Relaxed structures: P42/mnm CoGa3(111) on Fm-3m Cu(111)

1 cell of CoGa3(111) on 13 of Cu(111), with [1-10] along [3-41]; the film is strained by +4.5% and +2.3% in the plane and −1.7% along its normal. The learned potential PET-MAD placed the film on the substrate, for up to three pairs of terminations. DFT then relaxed up to 6 Å on each side of the interface, with the rest of the substrate held and the rest of the film rigid, and the same atoms of each slab alone.

The interface (16 Co, 78 Cu and 48 Ga atoms), relaxed in r2SCAN+rVV10:
142
Lattice="-2.5239 8.7432 0 -6.3098 -6.5574 0 0 0 38.4" pbc="T T F"
Cu -6.309 -3.648 6.605
Cu -3.785 -3.648 6.605
Cu -7.571 -1.462 6.605
Cu -5.047 -1.462 6.605
Cu -2.523 -1.462 6.605
Cu -6.309 0.724 6.605
Cu -3.785 0.724 6.605
Cu -1.261 0.724 6.605
Cu -7.571 2.909 6.605
Cu -5.047 2.909 6.605
Cu -2.523 2.909 6.605
Cu -3.785 5.095 6.605
Cu -2.523 7.281 6.605
Cu -6.31 -5.106 8.633
Cu -5.048 -2.92 8.633
Cu -6.31 -0.734 8.633
Cu -3.786 -0.734 8.633
Cu -1.262 -0.734 8.633
Cu -7.572 1.452 8.633
Cu -5.048 1.452 8.633
Cu -2.524 1.452 8.633
Cu -6.31 3.638 8.633
Cu -3.786 3.638 8.633
Cu -1.262 3.638 8.633
Cu -5.048 5.823 8.633
Cu -2.524 5.823 8.633
Cu -5.043 -4.369 10.665
Cu -6.305 -2.184 10.665
Cu -3.781 -2.184 10.665
Cu -7.567 0.002 10.665
Cu -5.043 0.002 10.665
Cu -2.519 0.002 10.665
Cu -8.829 2.188 10.665
Cu -6.305 2.188 10.665
Cu -3.781 2.188 10.665
Cu -1.257 2.188 10.665
Cu -5.043 4.374 10.665
Cu -2.519 4.374 10.665
Cu -3.781 6.559 10.665
Cu -3.801 -3.658 12.723
Cu -6.316 -3.635 12.715
Cu -5.044 -1.465 12.716
Cu -2.526 -1.455 12.697
Cu -7.558 -1.439 12.71
Cu -6.29 0.738 12.738
Cu -3.793 0.748 12.731
Cu -1.268 0.755 12.695
Cu -7.57 2.926 12.728
Cu -2.526 2.944 12.699
Cu -3.78 5.108 12.699
Cu -2.507 7.308 12.696
Cu -5.05 2.922 12.777
Cu -3.778 -0.72 14.736
Cu -1.256 -0.69 14.682
Cu -2.526 1.552 14.735
Cu -5.055 5.808 14.701
Cu -2.491 5.882 14.725
Cu -6.321 -5.067 14.766
Cu -5.066 -2.932 14.798
Cu -6.262 -0.729 14.786
Cu -7.513 1.48 14.765
Cu -3.75 3.69 14.79
Cu -1.249 3.702 14.755
Cu -5.029 1.485 14.89
Cu -6.345 3.635 14.862
Cu -2.498 0.139 16.646
Cu -3.746 -2.23 16.722
Cu -8.755 2.177 16.697
Cu -3.833 6.572 16.665
Cu -7.444 0.041 16.787
Cu -1.241 2.315 16.803
Cu -5.042 4.338 16.781
Cu -2.459 4.515 16.828
Cu -6.287 -2.169 16.914
Cu -4.976 -0.025 16.897
Cu -3.769 2.308 16.939
Cu -5.058 -4.382 17.021
Cu -6.253 2.2 17.157
Co -2.573 -1.155 18.645
Ga -1.04 0.751 18.657
Ga -2.608 7.084 18.658
Ga -4.855 -1.833 18.897
Ga -3.817 0.84 18.943
Ga -4.952 5.294 18.964
Co -7.257 -1.112 19.123
Ga -2.494 3.507 19.052
Co -6.448 -3.677 19.163
Co -4.773 2.956 19.608
Ga -7.12 3.639 19.604
Ga -6.385 1.042 19.765
Ga -2.139 -1.008 20.816
Ga -2.398 5.754 20.902
Ga -6.358 -2.211 21.038
Ga -1.078 1.792 20.982
Ga -3.866 1.761 21.596
Ga -4.674 4.39 21.632
Co -6.249 2.514 21.908
Ga -8.487 1.832 22.298
Ga -4.808 -4.165 22.499
Ga -6.024 0.209 22.538
Co -3.756 6.478 22.648
Co -2.007 0.495 22.673
Ga -3.566 -1.445 23.001
Co -5.801 -2.086 23.299
Ga -1.177 2.598 23.497
Ga -1.907 5.229 23.522
Ga -5.761 2.68 24.224
Ga -3.437 0.968 24.4
Ga -4.702 5.335 24.398
Ga -1.122 -0.757 24.57
Ga -4.97 -3.284 25.277
Ga -5.709 -0.661 25.29
Co -7.384 -2.543 25.479
Ga -3.309 3.356 25.928
Co -4.897 1.443 26.158
Ga -0.864 1.708 26.159
Co -5.669 4.158 26.168
Ga -2.122 6.083 26.162
Ga -7.258 2.252 26.393
Co -0.651 -0.594 26.851
Ga -3.044 0.167 27.168
Ga -4.796 6.232 27.161
Ga -6.939 -2.415 27.759
Ga -4.572 -4.031 27.899
Ga -5.819 0.215 27.886
Ga -4.869 2.912 28.077
Ga -0.547 0.892 28.802
Ga -2.297 6.939 28.8
Co -2.178 -1.037 29.123
Co -6.018 -3.566 29.635
Ga -4.434 -1.685 29.628
Co -6.774 -0.942 29.636
Ga -3.186 1.013 29.983
Ga -2.163 3.704 30.026
Ga -4.47 5.431 29.975
Co -4.458 3.042 30.278
Ga -5.936 1.167 30.482
Ga -6.706 3.842 30.494
Ga -1.002 -0.696 31.207
Ga -0.542 1.743 31.535
Ga -1.836 6.228 31.531
Ga -6.383 -2.251 31.856

The strained slab of P42/mnm CoGa3(111) alone (16 Co and 48 Ga atoms), relaxed in r2SCAN+rVV10:
64
Lattice="-2.5239 8.7432 0 -6.3098 -6.5574 0 0 0 26.88" pbc="T T F"
Ga -2.682 6.748 6.647
Ga -0.986 0.809 6.651
Co -2.395 -1.129 6.868
Ga -4.806 -1.806 6.955
Ga -3.716 0.878 7.126
Ga -4.976 5.218 7.113
Ga -2.423 3.606 7.372
Co -6.409 -3.701 7.535
Co -7.172 -1.085 7.534
Ga -6.246 1.05 8.051
Co -4.657 2.966 8.061
Ga -7.029 3.711 8.058
Ga -2.036 -1.016 9.053
Ga -1.096 1.678 9.204
Ga -2.347 5.919 9.196
Ga -6.238 -2.228 9.353
Ga -3.826 1.746 9.95
Ga -4.588 4.416 9.968
Co -6.22 2.512 10.249
Ga -8.444 1.863 10.691
Ga -4.759 -4.175 10.853
Ga -6.021 0.201 10.853
Co -1.978 0.477 10.98
Co -3.724 6.499 10.974
Ga -3.526 -1.44 11.283
Co -5.766 -2.099 11.621
Ga -1.143 2.588 11.819
Ga -1.874 5.219 11.844
Ga -5.727 2.67 12.546
Ga -3.403 0.958 12.722
Ga -4.668 5.325 12.72
Ga -1.089 -0.767 12.892
Ga -4.936 -3.294 13.599
Ga -5.676 -0.67 13.612
Co -7.35 -2.552 13.801
Ga -3.275 3.346 14.25
Co -4.863 1.433 14.48
Ga -0.831 1.698 14.481
Co -5.635 4.148 14.49
Ga -2.088 6.073 14.484
Ga -7.224 2.243 14.716
Co -0.618 -0.604 15.172
Ga -3.01 0.157 15.49
Ga -4.762 6.222 15.483
Ga -6.905 -2.425 16.08
Ga -4.538 -4.04 16.221
Ga -5.785 0.205 16.208
Ga -4.835 2.902 16.399
Ga -0.513 0.882 17.123
Ga -2.263 6.93 17.122
Co -2.144 -1.047 17.445
Co -5.984 -3.576 17.957
Ga -4.4 -1.695 17.95
Co -6.741 -0.951 17.958
Ga -3.152 1.003 18.305
Ga -2.129 3.694 18.348
Ga -4.436 5.421 18.297
Co -4.424 3.032 18.599
Ga -5.902 1.157 18.803
Ga -6.672 3.832 18.815
Ga -0.968 -0.705 19.529
Ga -0.508 1.733 19.856
Ga -1.803 6.218 19.852
Ga -6.349 -2.261 20.178

The interface (16 Co, 78 Cu and 48 Ga atoms), relaxed in r2SCAN+rVV10:
142
Lattice="-2.5239 8.7432 0 -6.3098 -6.5574 0 0 0 38.4" pbc="T T F"
Cu -6.309 -3.648 6.626
Cu -3.785 -3.648 6.626
Cu -7.571 -1.462 6.626
Cu -5.047 -1.462 6.626
Cu -2.523 -1.462 6.626
Cu -6.309 0.724 6.626
Cu -3.785 0.724 6.626
Cu -1.261 0.724 6.626
Cu -7.571 2.909 6.626
Cu -5.047 2.909 6.626
Cu -2.523 2.909 6.626
Cu -3.785 5.095 6.626
Cu -2.523 7.281 6.626
Cu -6.31 -5.106 8.653
Cu -5.048 -2.92 8.653
Cu -6.31 -0.734 8.653
Cu -3.786 -0.734 8.653
Cu -1.262 -0.734 8.653
Cu -7.572 1.452 8.653
Cu -5.048 1.452 8.653
Cu -2.524 1.452 8.653
Cu -6.31 3.638 8.653
Cu -3.786 3.638 8.653
Cu -1.262 3.638 8.653
Cu -5.048 5.823 8.653
Cu -2.524 5.823 8.653
Cu -5.043 -4.369 10.686
Cu -6.305 -2.184 10.686
Cu -3.781 -2.184 10.686
Cu -7.567 0.002 10.686
Cu -5.043 0.002 10.686
Cu -2.519 0.002 10.686
Cu -8.829 2.188 10.686
Cu -6.305 2.188 10.686
Cu -3.781 2.188 10.686
Cu -1.257 2.188 10.686
Cu -5.043 4.374 10.686
Cu -2.519 4.374 10.686
Cu -3.781 6.559 10.686
Cu -3.795 -3.635 12.714
Cu -7.546 -1.473 12.739
Cu -5.028 -1.437 12.741
Cu -2.514 -1.431 12.71
Cu -6.305 0.732 12.746
Cu -3.776 0.762 12.744
Cu -1.254 0.754 12.745
Cu -7.591 2.916 12.744
Cu -5.06 2.925 12.734
Cu -3.768 5.091 12.713
Cu -2.513 7.282 12.729
Cu -6.305 -3.642 12.76
Cu -2.506 2.915 12.753
Cu -1.236 -0.68 14.739
Cu -5.027 5.844 14.677
Cu -5.057 -2.896 14.775
Cu -6.293 -0.73 14.796
Cu -3.743 -0.665 14.765
Cu -7.572 1.463 14.803
Cu -5.048 1.486 14.791
Cu -3.76 3.628 14.76
Cu -6.359 3.67 14.758
Cu -2.48 5.797 14.751
Cu -6.314 -5.06 14.879
Cu -2.487 1.479 14.87
Cu -1.259 3.625 14.868
Cu -3.718 6.605 16.639
Cu -3.758 -2.155 16.673
Cu -5.028 4.345 16.661
Cu -7.55 0.022 16.839
Cu -5.042 0.003 16.816
Cu -6.295 2.254 16.826
Cu -6.285 -6.505 16.858
Cu -6.349 -2.196 16.893
Cu -2.434 0.015 16.925
Cu -3.751 2.181 16.891
Cu -2.532 4.35 16.917
Cu -5.038 -4.284 16.978
Cu -1.219 2.177 17.224
Ga -4.933 5.818 18.486
Ga -4.897 -1.761 18.82
Ga -3.846 0.564 18.891
Co -6.353 0.916 18.924
Ga -2.685 7.354 18.873
Ga -7.557 -1.296 19.034
Ga -7.74 2.991 19.05
Ga -5.054 3.049 18.979
Ga -2.322 2.993 19.386
Co -6.132 -3.639 19.561
Co -1.512 0.713 19.605
Co -3.796 4.783 20.235
Ga -3.852 -3.618 20.564
Ga -2.013 -1.412 20.623
Ga -5.929 0.627 21.138
Ga -6.42 -2.253 21.346
Ga -3.018 1.088 21.373
Ga -6.561 -5.076 21.475
Ga -4.368 3.445 22.088
Ga -2.481 5.531 22.091
Co -4.983 5.916 22.456
Ga -4.137 -1.184 22.822
Co -6.567 -0.787 23.106
Co -4.599 1.26 23.079
Ga -4.303 -4.162 23.165
Ga -1.165 -0.896 23.183
Ga -7.037 1.632 23.383
Co -6.188 -5.496 23.788
Ga -6.803 -3.054 23.972
Ga -2.366 1.516 23.996
Ga -4.586 5.568 24.698
Ga -4.888 2.725 24.872
Ga -1.732 5.999 24.874
Ga -5.19 -0.112 25.044
Ga -4.891 -4.826 25.751
Ga -0.459 -0.244 25.764
Co -1.063 2.201 25.954
Ga -2.732 3.827 26.402
Ga -6.097 -2.418 26.645
Ga -2.953 0.87 26.635
Co -5.174 4.198 26.617
Co -3.215 6.242 26.621
Ga -3.136 -2.101 26.917
Co -4.834 -0.495 27.334
Ga -7.295 -0.046 27.629
Ga -5.371 1.971 27.638
Ga -0.717 1.856 28.222
Ga -6.691 4.387 28.347
Ga -3.449 7.74 28.373
Ga -3.869 4.893 28.552
Ga -3.479 0.168 29.237
Ga -5.42 -1.857 29.362
Co -5.99 0.647 29.578
Co -5.66 -4.097 30.04
Co -1.236 0.476 30.111
Ga -7.656 2.299 30.146
Ga -7.817 -0.741 30.423
Ga -4.639 2.535 30.467
Ga -1.698 3.005 30.603
Co -3.561 4.631 30.756
Ga -5.976 4.995 30.908
Ga -3.945 6.979 30.973
Ga -5.121 -0.123 31.617
Ga -2.73 0.622 31.869

The strained slab of P42/mnm CoGa3(111) alone (16 Co and 48 Ga atoms), relaxed in r2SCAN+rVV10:
64
Lattice="-2.5239 8.7432 0 -6.3098 -6.5574 0 0 0 28" pbc="T T F"
Ga -1.231 -0.658 6.981
Ga -4.575 5.727 7.227
Ga -5.761 -1.575 7.917
Ga -3.788 0.523 7.878
Co -6.132 0.837 8.134
Ga -7.823 2.688 8.252
Ga -5.056 2.921 8.433
Ga -1.912 6.293 8.361
Co -1.577 0.797 8.744
Ga -2.004 3.201 8.687
Co -5.95 -3.769 8.841
Co -3.737 4.8 9.241
Ga -3.713 -3.454 9.464
Ga -1.761 -1.436 9.649
Ga -5.901 0.531 10.332
Ga -6.306 -2.305 10.514
Ga -3.069 1.114 10.466
Ga -6.534 -5.189 10.635
Ga -4.337 3.491 11.232
Ga -2.414 5.499 11.189
Co -4.899 5.906 11.54
Ga -4.04 -1.201 11.979
Ga -4.282 -4.176 12.148
Ga -1.094 -0.892 12.225
Co -4.555 1.243 12.229
Co -6.505 -0.82 12.264
Ga -6.981 1.608 12.571
Co -6.142 -5.515 12.921
Ga -6.756 -3.073 13.104
Ga -2.32 1.498 13.128
Ga -4.539 5.549 13.83
Ga -7.995 -0.577 14.006
Ga -4.841 2.707 14.004
Ga -5.143 -0.131 14.177
Ga -4.845 -4.844 14.884
Ga -0.412 -0.263 14.897
Co -1.016 2.183 15.086
Ga -2.686 3.808 15.535
Co -5.128 4.179 15.75
Ga -6.051 -2.437 15.778
Ga -2.906 0.851 15.767
Co -3.168 6.223 15.754
Ga -3.09 -2.12 16.049
Co -4.788 -0.513 16.466
Ga -7.249 -0.064 16.762
Ga -5.324 1.953 16.77
Ga -0.671 1.837 17.354
Ga -6.645 4.368 17.48
Ga -3.402 7.722 17.505
Ga -3.823 4.874 17.685
Ga -3.432 0.149 18.37
Ga -5.373 -1.876 18.494
Co -5.944 0.628 18.71
Co -5.613 -4.116 19.172
Co -1.19 0.457 19.243
Ga -7.609 2.281 19.278
Ga -7.771 -0.759 19.556
Ga -4.593 2.516 19.599
Ga -1.651 2.986 19.736
Co -3.514 4.613 19.889
Ga -5.93 4.977 20.041
Ga -3.898 6.961 20.106
Ga -5.075 -0.142 20.75
Ga -2.683 0.603 21.001

The interface (16 Co, 78 Cu and 48 Ga atoms), relaxed in r2SCAN+rVV10:
142
Lattice="-2.5239 8.7432 0 -6.3098 -6.5574 0 0 0 38.4" pbc="T T F"
Cu -6.309 -3.648 6.737
Cu -3.785 -3.648 6.737
Cu -7.571 -1.462 6.737
Cu -5.047 -1.462 6.737
Cu -2.523 -1.462 6.737
Cu -6.309 0.724 6.737
Cu -3.785 0.724 6.737
Cu -1.261 0.724 6.737
Cu -7.571 2.909 6.737
Cu -5.047 2.909 6.737
Cu -2.523 2.909 6.737
Cu -3.785 5.095 6.737
Cu -2.523 7.281 6.737
Cu -6.31 -5.106 8.764
Cu -5.048 -2.92 8.764
Cu -6.31 -0.734 8.764
Cu -3.786 -0.734 8.764
Cu -1.262 -0.734 8.764
Cu -7.572 1.452 8.764
Cu -5.048 1.452 8.764
Cu -2.524 1.452 8.764
Cu -6.31 3.638 8.764
Cu -3.786 3.638 8.764
Cu -1.262 3.638 8.764
Cu -5.048 5.823 8.764
Cu -2.524 5.823 8.764
Cu -5.043 -4.369 10.797
Cu -6.305 -2.184 10.797
Cu -3.781 -2.184 10.797
Cu -7.567 0.002 10.797
Cu -5.043 0.002 10.797
Cu -2.519 0.002 10.797
Cu -8.829 2.188 10.797
Cu -6.305 2.188 10.797
Cu -3.781 2.188 10.797
Cu -1.257 2.188 10.797
Cu -5.043 4.374 10.797
Cu -2.519 4.374 10.797
Cu -3.781 6.559 10.797
Cu -3.762 -3.662 12.849
Cu -6.321 -3.637 12.811
Cu -7.566 -1.435 12.823
Cu -5.023 -1.446 12.809
Cu -1.277 0.743 12.84
Cu -6.293 0.771 12.836
Cu -2.512 -1.462 12.852
Cu -3.798 0.746 12.859
Cu -7.564 2.934 12.854
Cu -5.04 2.923 12.925
Cu -2.552 2.916 12.851
Cu -3.765 5.086 12.87
Cu -2.513 7.296 12.854
Cu -5.035 -2.908 14.786
Cu -6.259 -0.664 14.794
Cu -1.314 3.658 14.806
Cu -6.31 -5.053 14.866
Cu -3.763 -0.687 14.867
Cu -1.247 -0.692 14.874
Cu -7.526 1.502 14.885
Cu -2.555 1.483 14.919
Cu -5.004 5.804 14.898
Cu -2.494 5.834 14.907
Cu -5.043 1.496 15.048
Cu -6.285 3.647 15.013
Cu -3.795 3.661 15.072
Cu -6.409 -2.138 16.665
Cu -3.782 -2.186 16.777
Cu -5.016 -4.267 16.927
Cu -7.489 0.027 16.858
Cu -8.763 2.256 16.855
Cu -1.287 2.251 16.882
Cu -3.728 6.584 16.913
Cu -5.038 -0.026 17.02
Cu -2.5 0.061 16.979
Cu -2.536 4.42 17.118
Cu -3.782 2.208 17.203
Cu -6.268 2.229 17.308
Cu -5.047 4.422 17.279
Ga -5.392 -2.151 18.678
Ga -6.283 -5.158 18.808
Ga -2.577 -1.615 18.799
Ga -2.312 7.366 18.807
Ga -2.061 2.937 19.191
Ga -4.006 0.693 19.268
Co -4.483 3.088 19.639
Ga -6.221 4.71 19.818
Ga -6.415 1.79 20.131
Ga -3.292 5.143 20.101
Co -6.075 -3.58 20.52
Co -4.124 -1.539 20.557
Ga -6.585 -1.179 20.831
Co -8.257 0.452 21.084
Ga -6.207 -5.835 21.366
Ga -1.894 -1.292 21.373
Ga -4.173 2.848 21.938
Ga -4.417 0.065 22.126
Ga -1.376 3.153 22.13
Ga -4.697 -2.967 22.36
Ga -6.945 1.123 23.004
Ga -2.574 5.672 22.989
Co -0.601 -0.587 23.277
Ga -2.288 1.041 23.716
Ga -2.503 -1.915 23.949
Co -4.749 1.445 23.948
Ga -5.653 -5.196 23.952
Co -2.784 3.471 23.958
Ga -5.229 3.894 24.184
Co -4.396 -3.251 24.635
Ga -6.86 -2.731 24.818
Ga -4.946 -0.783 24.842
Ga -2.771 7.837 25.545
Ga -6.252 1.691 25.719
Ga -3.091 4.968 25.721
Ga -3.428 2.102 25.891
Ga -5.016 -4.573 26.598
Ga -3.114 -2.621 26.611
Co -5.581 -2.111 26.8
Ga -7.255 -0.501 27.195
Ga -4.297 -0.187 27.545
Co -7.738 1.921 27.463
Ga -1.156 3.088 27.528
Co -3.388 6.451 27.457
Ga -1.365 0.142 27.765
Co -3.037 1.753 28.179
Ga -5.509 2.2 28.467
Ga -3.569 4.209 28.47
Ga -5.245 -2.443 29.059
Ga -5.488 -5.308 29.199
Ga -2.392 -2.084 29.193
Ga -8.357 0.552 29.386
Ga -3.689 0.443 30.334
Ga -1.752 2.454 30.322
Co -4.212 2.885 30.38
Co -5.759 -3.814 30.892
Co -3.889 -1.871 30.889
Ga -5.888 4.5 31.001
Ga -6.024 1.51 31.274
Ga -2.904 4.745 31.272
Ga -6.328 -1.392 31.416
Co -8.105 0.317 31.593
Ga -5.985 -6.039 31.747
Ga -1.673 -1.555 31.735

The strained slab of P42/mnm CoGa3(111) alone (16 Co and 48 Ga atoms), relaxed in r2SCAN+rVV10:
64
Lattice="-2.5239 8.7432 0 -6.3098 -6.5574 0 0 0 26.88" pbc="T T F"
Ga -5.011 -2.631 6.78
Ga -5.9 -4.994 6.961
Ga -2.681 -1.669 6.966
Ga -2.936 8 7.291
Ga -3.867 0.729 8.071
Ga -2.011 2.663 8.055
Co -4.362 3.062 8.275
Ga -6.411 1.848 8.495
Ga -3.221 5.146 8.515
Ga -6.045 4.699 8.622
Co -6.068 -3.537 8.87
Co -4.167 -1.533 8.867
Ga -6.593 -1.135 8.883
Co -8.287 0.516 9.325
Ga -6.271 -5.773 9.746
Ga -1.935 -1.235 9.741
Ga -4.054 2.767 10.469
Ga -4.525 -0.045 10.611
Ga -1.246 3.303 10.629
Ga -4.725 -2.909 10.779
Ga -6.953 1.147 11.361
Ga -2.535 5.727 11.372
Co -0.579 -0.588 11.683
Ga -2.26 1.048 12.1
Ga -5.623 -5.198 12.383
Ga -2.473 -1.917 12.381
Co -4.719 1.443 12.379
Co -2.754 3.469 12.389
Ga -5.199 3.893 12.615
Co -4.366 -3.253 13.066
Ga -6.829 -2.732 13.25
Ga -4.916 -0.784 13.274
Ga -2.74 7.835 13.976
Ga -6.221 1.689 14.15
Ga -3.061 4.967 14.152
Ga -3.398 2.1 14.322
Ga -4.986 -4.574 15.029
Ga -3.084 -2.623 15.042
Co -5.551 -2.113 15.232
Ga -7.225 -0.503 15.627
Co -7.708 1.92 15.895
Co -3.357 6.449 15.889
Ga -4.267 -0.189 15.977
Ga -1.126 3.086 15.959
Ga -1.335 0.14 16.196
Co -3.006 1.752 16.61
Ga -5.478 2.198 16.898
Ga -3.539 4.207 16.901
Ga -5.215 -2.444 17.49
Ga -5.458 -5.31 17.63
Ga -2.362 -2.086 17.624
Ga -8.327 0.55 17.817
Ga -3.659 0.441 18.765
Ga -1.722 2.452 18.754
Co -4.182 2.883 18.811
Co -5.729 -3.815 19.323
Co -3.859 -1.873 19.321
Ga -5.858 4.499 19.432
Ga -5.994 1.508 19.706
Ga -2.874 4.744 19.703
Ga -6.298 -1.393 19.847
Co -8.075 0.315 20.025
Ga -5.955 -6.041 20.178
Ga -1.643 -1.557 20.167
